Relaxed surfaces of ScC2Mo2In2 (P63/mmc)

Miller indices refer to the conventional cell with roughly a = 3.2 Å, c = 24.9 Å. A slab's termination, or an adsorbate's site, needn't be the most stable one. Unless it was free, the lattice is the bulk crystal's, which may come from another functional.

A (0001) slab (4 C, 4 In, 4 Mo and 2 Sc atoms), relaxed in r2SCAN:
14
Lattice="3.1536 0 0 -1.5768 2.7311 0 0 0 36.9824" pbc="T T F"
In 0 0 7.386
Mo 0 1.821 9.781
C 1.577 0.91 10.819
Sc 0 0 12.269
C 0 1.821 13.696
Mo 1.577 0.91 14.753
In 0 0 17.077
In 0 0 19.906
Mo 1.577 0.91 22.23
C 0 1.821 23.286
Sc 0 0 24.714
C 1.577 0.91 26.163
Mo 0 1.821 27.201
In 0 0 29.597

A (0001) slab with C added as an adsorbate (13 C, 12 In, 12 Mo and 6 Sc atoms), relaxed in r2SCAN with the first 33 atoms held:
43
Lattice="0 5.4621 0 -4.7304 2.7311 0 0 0 36.9824" pbc="T T F"
In 0 0 6.136
In -1.577 2.731 6.136
In -3.154 5.462 6.136
Mo -3.154 1.821 8.531
Mo 0 1.821 8.531
Mo -1.577 4.552 8.531
C -1.577 0.91 9.569
C -3.154 3.641 9.569
C 0 3.641 9.569
Sc 0 0 11.019
Sc -1.577 2.731 11.019
Sc -3.154 5.462 11.019
C -3.154 1.821 12.446
C 0 1.821 12.446
C -1.577 4.552 12.446
Mo -1.577 0.91 13.503
Mo -3.154 3.641 13.503
Mo 0 3.641 13.503
In 0 0 15.827
In -1.577 2.731 15.827
In -3.154 5.462 15.827
In 0 0 18.656
In -1.577 2.731 18.656
In -3.154 5.462 18.656
Mo -1.577 0.91 20.98
Mo -3.154 3.641 20.98
Mo 0 3.641 20.98
C -3.154 1.821 22.036
C 0 1.821 22.036
C -1.577 4.552 22.036
Sc 0 0 23.464
Sc -1.577 2.731 23.464
Sc -3.154 5.462 23.464
C -3.151 3.643 24.896
C -0.003 3.643 24.896
C -1.577 6.37 24.896
Mo -3.154 1.821 25.96
Mo 0 1.821 25.96
Mo -1.577 4.552 25.952
In -1.579 2.643 28.251
In -4.655 2.776 28.251
In -3.237 5.51 28.251
C -1.582 4.555 29.196

A (0001) slab with O added as an adsorbate (12 C, 12 In, 12 Mo, 1 O and 6 Sc atoms), relaxed in r2SCAN with the first 33 atoms held:
43
Lattice="0 5.4621 0 -4.7304 2.7311 0 0 0 36.9824" pbc="T T F"
In 0 0 6.136
In -1.577 2.731 6.136
In -3.154 5.462 6.136
Mo -3.154 1.821 8.531
Mo 0 1.821 8.531
Mo -1.577 4.552 8.531
C -1.577 0.91 9.569
C -3.154 3.641 9.569
C 0 3.641 9.569
Sc 0 0 11.019
Sc -1.577 2.731 11.019
Sc -3.154 5.462 11.019
C -3.154 1.821 12.446
C 0 1.821 12.446
C -1.577 4.552 12.446
Mo -1.577 0.91 13.503
Mo -3.154 3.641 13.503
Mo 0 3.641 13.503
In 0 0 15.827
In -1.577 2.731 15.827
In -3.154 5.462 15.827
In 0 0 18.656
In -1.577 2.731 18.656
In -3.154 5.462 18.656
Mo -1.577 0.91 20.98
Mo -3.154 3.641 20.98
Mo 0 3.641 20.98
C -3.154 1.821 22.036
C 0 1.821 22.036
C -1.577 4.552 22.036
Sc 0 0 23.464
Sc -1.577 2.731 23.464
Sc -3.154 5.462 23.464
C -1.577 0.91 24.917
C -3.154 3.641 24.896
C 0 3.641 24.896
Mo -3.16 1.824 25.952
Mo -1.577 4.544 25.952
Mo -4.724 4.556 25.952
In -0.001 0.001 28.303
In -1.577 2.73 28.303
In -3.152 5.463 28.303
O -1.577 0.91 29.452

A (0001) slab with O added as an adsorbate (12 C, 12 In, 12 Mo, 1 O and 6 Sc atoms), relaxed in r2SCAN with the first 33 atoms held:
43
Lattice="0 5.4621 0 -4.7304 2.7311 0 0 0 36.9824" pbc="T T F"
In 0 0 6.136
In -1.577 2.731 6.136
In -3.154 5.462 6.136
Mo -3.154 1.821 8.531
Mo 0 1.821 8.531
Mo -1.577 4.552 8.531
C -1.577 0.91 9.569
C -3.154 3.641 9.569
C 0 3.641 9.569
Sc 0 0 11.019
Sc -1.577 2.731 11.019
Sc -3.154 5.462 11.019
C -3.154 1.821 12.446
C 0 1.821 12.446
C -1.577 4.552 12.446
Mo -1.577 0.91 13.503
Mo -3.154 3.641 13.503
Mo 0 3.641 13.503
In 0 0 15.827
In -1.577 2.731 15.827
In -3.154 5.462 15.827
In 0 0 18.656
In -1.577 2.731 18.656
In -3.154 5.462 18.656
Mo -1.577 0.91 20.98
Mo -3.154 3.641 20.98
Mo 0 3.641 20.98
C -3.154 1.821 22.036
C 0 1.821 22.036
C -1.577 4.552 22.036
Sc 0 0 23.464
Sc -1.577 2.731 23.464
Sc -3.154 5.462 23.464
C -1.577 0.926 24.909
C -3.168 3.634 24.909
C -4.717 6.365 24.909
Mo -1.577 4.552 25.886
Mo -3.154 1.821 25.98
Mo -0.001 1.821 25.98
In -1.578 2.779 28.275
In -3.115 5.44 28.274
In -0.042 5.439 28.275
O -1.579 4.553 29.512

A (0001) slab (12 C, 12 In, 12 Mo and 6 Sc atoms), relaxed in HSE06+D4 with the first 33 atoms held:
42
Lattice="0 5.4621 0 -4.7304 2.7311 0 0 0 36.9824" pbc="T T F"
In 0 0 6.136
In -1.577 2.731 6.136
In -3.154 5.462 6.136
Mo -3.154 1.821 8.531
Mo 0 1.821 8.531
Mo -1.577 4.552 8.531
C -1.577 0.91 9.569
C -3.154 3.641 9.569
C 0 3.641 9.569
Sc 0 0 11.019
Sc -1.577 2.731 11.019
Sc -3.154 5.462 11.019
C -3.154 1.821 12.446
C 0 1.821 12.446
C -1.577 4.552 12.446
Mo -1.577 0.91 13.503
Mo -3.154 3.641 13.503
Mo 0 3.641 13.503
In 0 0 15.827
In -1.577 2.731 15.827
In -3.154 5.462 15.827
In 0 0 18.656
In -1.577 2.731 18.656
In -3.154 5.462 18.656
Mo -1.577 0.91 20.98
Mo -3.154 3.641 20.98
Mo 0 3.641 20.98
C -3.154 1.821 22.036
C 0 1.821 22.036
C -1.577 4.552 22.036
Sc 0 0 23.464
Sc -1.577 2.731 23.464
Sc -3.154 5.462 23.464
C -1.577 0.91 24.885
C -3.154 3.641 24.885
C 0 3.641 24.885
Mo -3.154 1.821 25.894
Mo 0 1.821 25.894
Mo -1.577 4.552 25.894
In 0 0 28.24
In -1.577 2.731 28.24
In -3.154 5.462 28.24

A (0001) slab with C added as an adsorbate (13 C, 12 In, 12 Mo and 6 Sc atoms), relaxed in HSE06+D4 with the first 33 atoms held:
43
Lattice="0 5.4621 0 -4.7304 2.7311 0 0 0 36.9824" pbc="T T F"
In 0 0 6.136
In -1.577 2.731 6.136
In -3.154 5.462 6.136
Mo -3.154 1.821 8.531
Mo 0 1.821 8.531
Mo -1.577 4.552 8.531
C -1.577 0.91 9.569
C -3.154 3.641 9.569
C 0 3.641 9.569
Sc 0 0 11.019
Sc -1.577 2.731 11.019
Sc -3.154 5.462 11.019
C -3.154 1.821 12.446
C 0 1.821 12.446
C -1.577 4.552 12.446
Mo -1.577 0.91 13.503
Mo -3.154 3.641 13.503
Mo 0 3.641 13.503
In 0 0 15.827
In -1.577 2.731 15.827
In -3.154 5.462 15.827
In 0 0 18.656
In -1.577 2.731 18.656
In -3.154 5.462 18.656
Mo -1.577 0.91 20.98
Mo -3.154 3.641 20.98
Mo 0 3.641 20.98
C -3.154 1.821 22.036
C 0 1.821 22.036
C -1.577 4.552 22.036
Sc 0 0 23.464
Sc -1.577 2.731 23.464
Sc -3.154 5.462 23.464
C -3.148 3.645 24.867
C -0.006 3.645 24.867
C -1.577 6.366 24.867
Mo -3.153 1.82 25.898
Mo 0 1.821 25.898
Mo -1.577 4.552 25.88
In -1.576 2.64 28.128
In -4.651 2.775 28.128
In -3.228 5.505 28.131
C -1.572 4.549 29.022

A (0001) slab with O added as an adsorbate (12 C, 12 In, 12 Mo, 1 O and 6 Sc atoms), relaxed in HSE06+D4 with the first 33 atoms held:
43
Lattice="0 5.4621 0 -4.7304 2.7311 0 0 0 36.9824" pbc="T T F"
In 0 0 6.136
In -1.577 2.731 6.136
In -3.154 5.462 6.136
Mo -3.154 1.821 8.531
Mo 0 1.821 8.531
Mo -1.577 4.552 8.531
C -1.577 0.91 9.569
C -3.154 3.641 9.569
C 0 3.641 9.569
Sc 0 0 11.019
Sc -1.577 2.731 11.019
Sc -3.154 5.462 11.019
C -3.154 1.821 12.446
C 0 1.821 12.446
C -1.577 4.552 12.446
Mo -1.577 0.91 13.503
Mo -3.154 3.641 13.503
Mo 0 3.641 13.503
In 0 0 15.827
In -1.577 2.731 15.827
In -3.154 5.462 15.827
In 0 0 18.656
In -1.577 2.731 18.656
In -3.154 5.462 18.656
Mo -1.577 0.91 20.98
Mo -3.154 3.641 20.98
Mo 0 3.641 20.98
C -3.154 1.821 22.036
C 0 1.821 22.036
C -1.577 4.552 22.036
Sc 0 0 23.464
Sc -1.577 2.731 23.464
Sc -3.154 5.462 23.464
C -1.577 0.91 24.891
C -3.154 3.641 24.864
C 0 3.641 24.864
Mo -3.164 1.827 25.889
Mo -1.577 4.54 25.889
Mo -4.72 4.558 25.889
In -0.006 0.003 28.189
In -1.577 2.724 28.189
In -3.148 5.466 28.189
O -1.577 0.91 29.333
